Relaxed structures from a DFT study of MoCl4 adsorbed on Mo(110) precovered with 3.6 C2H5 per nm²

They can include metastable forms and reference structures, such as a clean host or a free molecule. Learned potentials proposed many of the starting structures, and made any amorphous part.

A slab (C8Cl4H20Mo65), relaxed in rev-vdW-DF2 with the first 32 atoms held:
97
Lattice="10.9074 0 0 -3.6358 10.2836 0 0 0 25" pbc="T T F"
Mo 0 0 6
Mo 2.727 0 6
Mo 5.454 0 6
Mo 8.181 0 6
Mo -0.909 2.571 6
Mo 1.818 2.571 6
Mo 4.545 2.571 6
Mo 7.272 2.571 6
Mo -1.818 5.142 6
Mo 0.909 5.142 6
Mo 3.636 5.142 6
Mo 6.363 5.142 6
Mo -2.727 7.713 6
Mo 0 7.713 6
Mo 2.727 7.713 6
Mo 5.454 7.713 6
Mo 0.909 1.285 8.226
Mo 3.636 1.285 8.226
Mo 6.363 1.285 8.226
Mo 9.089 1.285 8.226
Mo 0 3.856 8.226
Mo 2.727 3.856 8.226
Mo 5.454 3.856 8.226
Mo 8.181 3.856 8.226
Mo -0.909 6.427 8.226
Mo 1.818 6.427 8.226
Mo 4.545 6.427 8.226
Mo 7.272 6.427 8.226
Mo -1.818 8.998 8.226
Mo 0.909 8.998 8.226
Mo 3.636 8.998 8.226
Mo 6.363 8.998 8.226
Mo 7.266 2.584 10.424
Mo 6.368 5.15 10.44
Mo 1.825 10.27 10.436
Mo -0.002 0.004 10.463
Mo 8.185 0.019 10.466
Mo -0.893 2.582 10.473
Mo 1.83 2.582 10.476
Mo 4.554 2.561 10.483
Mo 0.909 5.133 10.482
Mo 3.636 5.132 10.49
Mo -1.821 5.152 10.474
Mo -2.72 7.733 10.456
Mo -0.017 7.712 10.451
Mo 2.705 7.704 10.465
Mo 5.456 7.697 10.452
Mo -0.902 10.264 10.482
Mo 0.887 1.26 12.607
Mo 9.059 1.296 12.612
Mo 5.469 3.842 12.645
Mo 8.172 3.88 12.554
Mo -0.966 6.389 12.554
Mo 1.879 6.445 12.621
Mo 4.537 6.443 12.602
Mo 3.761 8.929 12.634
Mo 6.413 9.058 12.618
Mo 3.677 1.307 12.664
Mo 6.381 1.26 12.659
Mo -0.009 3.823 12.699
Mo 2.715 3.872 12.695
Mo 7.191 6.456 12.674
Mo -1.841 9.002 12.716
Mo 0.917 9.051 12.671
C 3.876 2.951 14.406
C -1.268 4.669 14.383
C -2.996 9.921 14.441
C 5.794 5.759 14.456
H 0.428 3.215 14.648
H 8.575 4.383 14.624
H 7.833 6.78 14.604
H -1.235 8.519 14.618
Mo 2.243 10.018 14.638
H 0.66 0.749 14.674
H 3.745 1.861 14.7
H 4.951 3.083 14.694
H 2.292 4.511 14.698
H -1.213 5.753 14.681
Cl 7.653 1.611 14.832
H 5.804 4.691 14.762
H 4.811 6.16 14.811
Cl 1.183 7.668 14.818
H 6.891 9.599 14.772
Cl 4.25 8.719 15.128
C -0.32 3.854 15.244
C 6.92 6.454 15.217
C -1.916 9.212 15.24
C 2.981 3.809 15.283
H 6.566 7.381 15.685
H -1.203 9.899 15.716
H -0.853 3.1 15.841
H 2.32 3.204 15.918
H 0.303 4.485 15.893
H 3.563 4.497 15.913
H 7.362 5.797 15.984
H -2.324 8.52 15.991
Cl 4.843 0.423 16.693

A slab (C8Cl4H20Mo65), relaxed in rev-vdW-DF2 with the first 32 atoms held:
97
Lattice="10.9074 0 0 -3.6358 10.2836 0 0 0 25" pbc="T T F"
Mo 0 0 6
Mo 2.727 0 6
Mo 5.454 0 6
Mo 8.181 0 6
Mo -0.909 2.571 6
Mo 1.818 2.571 6
Mo 4.545 2.571 6
Mo 7.272 2.571 6
Mo -1.818 5.142 6
Mo 0.909 5.142 6
Mo 3.636 5.142 6
Mo 6.363 5.142 6
Mo -2.727 7.713 6
Mo 0 7.713 6
Mo 2.727 7.713 6
Mo 5.454 7.713 6
Mo 0.909 1.285 8.226
Mo 3.636 1.285 8.226
Mo 6.363 1.285 8.226
Mo 9.089 1.285 8.226
Mo 0 3.856 8.226
Mo 2.727 3.856 8.226
Mo 5.454 3.856 8.226
Mo 8.181 3.856 8.226
Mo -0.909 6.427 8.226
Mo 1.818 6.427 8.226
Mo 4.545 6.427 8.226
Mo 7.272 6.427 8.226
Mo -1.818 8.998 8.226
Mo 0.909 8.998 8.226
Mo 3.636 8.998 8.226
Mo 6.363 8.998 8.226
Mo 8.174 0.005 10.428
Mo 0.911 5.131 10.433
Mo 5.449 7.718 10.421
Mo 7.269 10.272 10.444
Mo 2.739 0.016 10.468
Mo 5.448 0.002 10.482
Mo 7.287 2.547 10.481
Mo -0.922 2.611 10.469
Mo 1.808 2.585 10.474
Mo 4.545 2.56 10.506
Mo -1.813 5.149 10.475
Mo 3.634 5.149 10.457
Mo 6.351 5.137 10.466
Mo -2.729 7.721 10.458
Mo 0.003 7.729 10.489
Mo 2.729 7.712 10.462
Mo 0.944 1.305 12.54
Mo 3.626 8.953 12.547
Mo 9.111 1.24 12.621
Mo 2.649 3.914 12.643
Mo 5.461 3.858 12.58
Mo -0.853 6.405 12.593
Mo 1.828 6.447 12.601
Mo 7.26 6.526 12.595
Mo 6.323 9.023 12.613
Mo 3.646 1.285 12.682
Mo 6.358 1.338 12.726
Mo 8.151 3.875 12.727
Mo 4.632 6.379 12.696
Mo -1.828 8.966 12.671
Mo 0.924 8.989 12.693
Mo -0.059 3.928 12.756
C -2.1 7.34 14.329
C 2.196 8.098 14.348
C 2.33 2.063 14.355
C 4.381 4.83 14.438
H 1.33 1.618 14.63
H 2.149 3.132 14.629
H 7.851 6.788 14.572
H 2.278 6.986 14.577
H 4.773 7.087 14.632
H 3.206 8.511 14.64
H -2.132 9.601 14.612
H 4.26 1 14.703
Mo 8.738 2.398 14.728
H 3.372 4.478 14.744
H -1.305 6.637 14.723
H 0.293 9.196 14.702
H 5.094 4.032 14.77
Cl 9.645 0.033 14.888
Cl 7.589 4.471 15.177
C 4.661 6.112 15.228
C -2.141 8.604 15.183
Cl 6.658 1.29 15.278
C 3.403 1.49 15.262
Cl -0.181 3.71 15.305
C 1.139 8.683 15.264
H 7.827 8.67 15.746
H 5.615 6.044 15.765
H 0.64 7.891 15.842
H 3.02 0.708 15.934
H 3.901 2.269 15.856
H 3.852 6.338 15.94
H -1.302 8.667 15.885
H 1.542 9.454 15.935

A slab (C8Cl4H20Mo65), relaxed in rev-vdW-DF2 with the first 32 atoms held:
97
Lattice="10.9074 0 0 -3.6358 10.2836 0 0 0 25" pbc="T T F"
Mo 0 0 6
Mo 2.727 0 6
Mo 5.454 0 6
Mo 8.181 0 6
Mo -0.909 2.571 6
Mo 1.818 2.571 6
Mo 4.545 2.571 6
Mo 7.272 2.571 6
Mo -1.818 5.142 6
Mo 0.909 5.142 6
Mo 3.636 5.142 6
Mo 6.363 5.142 6
Mo -2.727 7.713 6
Mo 0 7.713 6
Mo 2.727 7.713 6
Mo 5.454 7.713 6
Mo 0.909 1.285 8.226
Mo 3.636 1.285 8.226
Mo 6.363 1.285 8.226
Mo 9.089 1.285 8.226
Mo 0 3.856 8.226
Mo 2.727 3.856 8.226
Mo 5.454 3.856 8.226
Mo 8.181 3.856 8.226
Mo -0.909 6.427 8.226
Mo 1.818 6.427 8.226
Mo 4.545 6.427 8.226
Mo 7.272 6.427 8.226
Mo -1.818 8.998 8.226
Mo 0.909 8.998 8.226
Mo 3.636 8.998 8.226
Mo 6.363 8.998 8.226
Mo 7.267 2.578 10.42
Mo 6.362 5.15 10.441
Mo 5.447 7.704 10.447
Mo 1.833 10.273 10.437
Mo -0.003 0.006 10.473
Mo 8.184 0.021 10.468
Mo -0.89 2.583 10.47
Mo 1.823 2.574 10.483
Mo 4.542 2.561 10.484
Mo -1.816 5.149 10.471
Mo 0.923 5.127 10.494
Mo 3.625 5.149 10.461
Mo -2.728 7.733 10.456
Mo -0.02 7.714 10.45
Mo 2.7 7.71 10.466
Mo -0.902 10.275 10.51
Mo 8.218 3.883 12.549
Mo 0.854 1.279 12.637
Mo 9.063 1.299 12.619
Mo 5.51 3.911 12.589
Mo -0.98 6.409 12.554
Mo 1.87 6.436 12.633
Mo 4.5 6.423 12.59
Mo 3.738 8.956 12.641
Mo 6.389 9.042 12.616
Mo 3.72 1.294 12.663
Mo 6.34 1.322 12.676
Mo 2.71 3.85 12.719
Mo -0.033 3.869 12.712
Mo 7.167 6.456 12.665
Mo -1.87 8.993 12.719
Mo 0.91 9.049 12.67
C -1.264 4.719 14.39
C 5.712 5.604 14.388
C 2.723 2.288 14.477
C -3.092 9.791 14.467
H 8.598 4.38 14.64
H 5.691 4.492 14.626
H 7.744 6.625 14.638
H -1.25 8.499 14.624
Mo 2.226 10.02 14.644
H 0.433 0.588 14.744
H 3.518 1.511 14.732
H 0.521 3.409 14.672
H 2.962 4.545 14.691
H -1.262 5.812 14.662
Cl 7.645 1.595 14.827
H 4.734 5.984 14.784
Cl 1.16 7.671 14.818
H 6.82 9.37 14.769
H 1.791 1.854 14.88
Cl 4.224 8.673 15.123
C 6.83 6.241 15.211
C 3.066 3.552 15.26
C -0.269 3.978 15.267
C -1.974 9.13 15.257
H 4.103 3.523 15.617
H 6.456 7.123 15.748
H -1.314 9.847 15.762
H -0.749 3.199 15.877
H 0.309 4.665 15.901
H 7.27 5.533 15.932
H -2.342 8.394 15.988
H 2.395 3.697 16.12
Cl 4.888 0.371 16.747

A slab (C8Cl4H20Mo65), relaxed in rev-vdW-DF2 with the first 32 atoms held:
97
Lattice="10.9074 0 0 -3.6358 10.2836 0 0 0 25" pbc="T T F"
Mo 0 0 6
Mo 2.727 0 6
Mo 5.454 0 6
Mo 8.181 0 6
Mo -0.909 2.571 6
Mo 1.818 2.571 6
Mo 4.545 2.571 6
Mo 7.272 2.571 6
Mo -1.818 5.142 6
Mo 0.909 5.142 6
Mo 3.636 5.142 6
Mo 6.363 5.142 6
Mo -2.727 7.713 6
Mo 0 7.713 6
Mo 2.727 7.713 6
Mo 5.454 7.713 6
Mo 0.909 1.285 8.226
Mo 3.636 1.285 8.226
Mo 6.363 1.285 8.226
Mo 9.089 1.285 8.226
Mo 0 3.856 8.226
Mo 2.727 3.856 8.226
Mo 5.454 3.856 8.226
Mo 8.181 3.856 8.226
Mo -0.909 6.427 8.226
Mo 1.818 6.427 8.226
Mo 4.545 6.427 8.226
Mo 7.272 6.427 8.226
Mo -1.818 8.998 8.226
Mo 0.909 8.998 8.226
Mo 3.636 8.998 8.226
Mo 6.363 8.998 8.226
Mo 1.841 2.588 10.437
Mo 7.281 2.558 10.418
Mo 5.454 7.704 10.411
Mo 2.72 0.009 10.51
Mo 5.443 0.015 10.457
Mo -0.899 2.57 10.474
Mo 4.557 2.559 10.476
Mo -1.814 5.143 10.458
Mo 3.641 5.146 10.452
Mo 6.371 5.13 10.465
Mo 0.889 5.163 10.476
Mo -2.722 7.72 10.516
Mo 0.001 7.728 10.483
Mo 2.716 7.72 10.465
Mo 4.554 10.272 10.47
Mo 7.268 10.279 10.451
Mo 6.35 1.274 12.601
Mo 0.036 3.83 12.642
Mo 2.758 3.908 12.556
Mo 5.481 3.893 12.619
Mo 8.225 3.86 12.588
Mo 4.509 6.394 12.572
Mo 1.76 6.452 12.633
Mo 7.25 6.466 12.589
Mo 3.645 8.93 12.554
Mo 0.897 1.296 12.66
Mo 3.699 1.261 12.708
Mo 9.002 1.292 12.659
Mo -1.898 9.034 12.745
Mo 0.876 8.962 12.661
Mo 6.304 8.97 12.727
Mo -0.969 6.379 12.755
H 8.001 4.408 14.436
C 4.348 4.806 14.4
C 8.442 5.488 14.397
C 0.717 7.218 14.45
C 4.981 0.659 14.504
H 3.049 1.84 14.531
H 4.112 5.913 14.55
H 3.336 4.347 14.627
H 7.47 6.093 14.556
H -0.35 6.885 14.641
Mo 10.745 0.307 14.746
H 5.977 1.143 14.723
H 0.575 8.318 14.656
Cl 0.72 2.697 14.889
H 1.458 9.919 14.899
Cl 5.755 8.592 15.136
C 3.869 1.398 15.215
Cl 8.689 1.525 15.162
Cl -1.926 9.127 15.291
H 5.92 3.576 15.394
C 5.282 4.459 15.584
H 1.656 5.594 15.597
C 1.529 6.687 15.648
H 2.527 7.151 15.676
H 4.213 2.28 15.763
H -0.899 4.973 15.845
H 5.953 5.306 15.779
C -1.847 5.529 15.815
H 3.29 0.739 15.872
H -1.678 6.564 16.144
H 4.713 4.266 16.51
H 8.38 5.057 16.545
H 1.025 6.915 16.604

A slab (C8Cl4H20Mo65), relaxed in rev-vdW-DF2 with the first 32 atoms held:
97
Lattice="10.9074 0 0 -3.6358 10.2836 0 0 0 25" pbc="T T F"
Mo 0 0 6
Mo 2.727 0 6
Mo 5.454 0 6
Mo 8.181 0 6
Mo -0.909 2.571 6
Mo 1.818 2.571 6
Mo 4.545 2.571 6
Mo 7.272 2.571 6
Mo -1.818 5.142 6
Mo 0.909 5.142 6
Mo 3.636 5.142 6
Mo 6.363 5.142 6
Mo -2.727 7.713 6
Mo 0 7.713 6
Mo 2.727 7.713 6
Mo 5.454 7.713 6
Mo 0.909 1.285 8.226
Mo 3.636 1.285 8.226
Mo 6.363 1.285 8.226
Mo 9.089 1.285 8.226
Mo 0 3.856 8.226
Mo 2.727 3.856 8.226
Mo 5.454 3.856 8.226
Mo 8.181 3.856 8.226
Mo -0.909 6.427 8.226
Mo 1.818 6.427 8.226
Mo 4.545 6.427 8.226
Mo 7.272 6.427 8.226
Mo -1.818 8.998 8.226
Mo 0.909 8.998 8.226
Mo 3.636 8.998 8.226
Mo 6.363 8.998 8.226
Mo 8.191 0.002 10.443
Mo 3.636 5.136 10.449
Mo 6.357 5.138 10.436
Mo -0.02 7.718 10.45
Mo -0.911 10.281 10.441
Mo 1.821 2.556 10.466
Mo 4.529 2.564 10.472
Mo 7.283 2.558 10.473
Mo 9.986 2.576 10.488
Mo 0.911 5.144 10.47
Mo 9.065 5.14 10.485
Mo -2.702 7.714 10.48
Mo 2.722 7.717 10.465
Mo 5.437 7.729 10.463
Mo -3.624 10.279 10.487
Mo 1.819 10.28 10.474
Mo 0.976 1.25 12.586
Mo 6.411 1.277 12.581
Mo -0.04 3.798 12.619
Mo 5.457 3.817 12.575
Mo 1.808 6.402 12.565
Mo 4.514 6.378 12.603
Mo 7.235 6.429 12.621
Mo 0.907 9.026 12.572
Mo 6.267 8.989 12.58
Mo 3.661 1.31 12.677
Mo 9.097 1.279 12.699
Mo 2.696 3.9 12.676
Mo 8.139 3.89 12.716
Mo -0.89 6.398 12.697
Mo -1.778 9.017 12.733
Mo 3.557 9.026 12.741
C -0.217 2.03 14.398
C 5.23 2.077 14.397
C 3.024 5.515 14.395
H 2.75 3.252 14.608
C 2.06 8.71 14.572
H 4.291 9.228 14.628
H 8.563 1.249 14.684
H 0.758 1.557 14.723
H 6.248 1.683 14.694
H -0.12 3.104 14.722
H 5.324 3.169 14.674
H 4.016 5.955 14.674
Mo 8.522 6.584 14.729
H 3.245 1.046 14.828
H 2.294 6.237 14.792
Cl 6.171 7.365 14.777
H 1.238 9.431 14.768
H 1.698 7.766 14.988
Cl -0.107 5.891 15.117
C 9.576 1.372 15.213
C 2.838 4.232 15.194
C 4.19 1.421 15.323
Cl 7.924 4.258 15.254
Cl -1.876 8.921 15.258
C 3.34 9.123 15.276
H 9.876 0.375 15.564
H 4.607 0.544 15.832
H 1.915 4.261 15.79
H 3.27 10.108 15.762
H 3.699 4.06 15.856
H 3.651 8.373 16.02
H 9.277 2.003 16.065
H 3.835 2.103 16.107

A slab (C8Cl4H20Mo65, net moment 1.8 μB), relaxed in rev-vdW-DF2 with the first 32 atoms held:
97
Lattice="10.9074 0 0 -3.6358 10.2836 0 0 0 27.5" pbc="T T F"
Mo 0 0 6
Mo 2.727 0 6
Mo 5.454 0 6
Mo 8.181 0 6
Mo -0.909 2.571 6
Mo 1.818 2.571 6
Mo 4.545 2.571 6
Mo 7.272 2.571 6
Mo -1.818 5.142 6
Mo 0.909 5.142 6
Mo 3.636 5.142 6
Mo 6.363 5.142 6
Mo -2.727 7.713 6
Mo 0 7.713 6
Mo 2.727 7.713 6
Mo 5.454 7.713 6
Mo 0.909 1.285 8.226
Mo 3.636 1.285 8.226
Mo 6.363 1.285 8.226
Mo 9.089 1.285 8.226
Mo 0 3.856 8.226
Mo 2.727 3.856 8.226
Mo 5.454 3.856 8.226
Mo 8.181 3.856 8.226
Mo -0.909 6.427 8.226
Mo 1.818 6.427 8.226
Mo 4.545 6.427 8.226
Mo 7.272 6.427 8.226
Mo -1.818 8.998 8.226
Mo 0.909 8.998 8.226
Mo 3.636 8.998 8.226
Mo 6.363 8.998 8.226
Mo 2.74 0 10.448
Mo 1.812 2.564 10.445
Mo 5.458 0 10.463
Mo 4.551 2.569 10.472
Mo 7.282 2.577 10.467
Mo 9.991 2.575 10.466
Mo 0.935 5.139 10.46
Mo 6.365 5.133 10.454
Mo 9.09 5.135 10.483
Mo 3.627 5.152 10.459
Mo -0.005 7.708 10.462
Mo 2.729 7.711 10.49
Mo 5.479 7.716 10.451
Mo 8.17 7.718 10.458
Mo 4.544 10.277 10.476
Mo 7.271 10.276 10.474
Mo 5.486 3.813 12.548
Mo 0.977 1.272 12.582
Mo 3.58 1.336 12.591
Mo 9.146 1.331 12.613
Mo -0.004 3.823 12.627
Mo -0.863 6.407 12.553
Mo 4.533 6.398 12.626
Mo 7.273 6.461 12.605
Mo -1.807 8.974 12.639
Mo 3.684 8.97 12.584
Mo 0.876 9.055 12.625
Mo 6.345 1.239 12.694
Mo 2.727 3.848 12.65
Mo 8.193 3.86 12.704
Mo 1.831 6.409 12.686
Mo 6.38 9.009 12.711
C 2.428 9.838 14.343
C 9.414 3.029 14.414
C 3.034 5.537 14.397
C 7.597 8.135 14.407
H 6.118 1.828 14.639
H 7.578 4.337 14.634
H 1.217 6.874 14.616
H 1.451 9.313 14.619
H 5.778 9.482 14.603
H 9.408 1.936 14.707
H -0.442 3.362 14.685
H 3.048 4.444 14.698
H 4.081 5.889 14.671
H 7.579 7.035 14.679
H -2.265 8.461 14.699
H 3.224 9.107 14.691
C 6.165 0.818 15.199
C 8.404 3.808 15.245
C 2.003 6.289 15.228
C 6.569 8.896 15.223
H 7.101 0.847 15.774
H 8.876 4.63 15.802
H 1.386 5.612 15.835
H 7.023 9.688 15.832
H 5.305 0.916 15.879
H 7.836 3.168 15.935
H 2.461 7.063 15.862
H 5.952 8.238 15.851
Cl 9.484 1.328 17.574
Cl 7.23 8.406 18.716
Mo 10.232 0.185 19.395
Cl 1.094 1.297 20.231
Cl 8.533 0.048 20.861
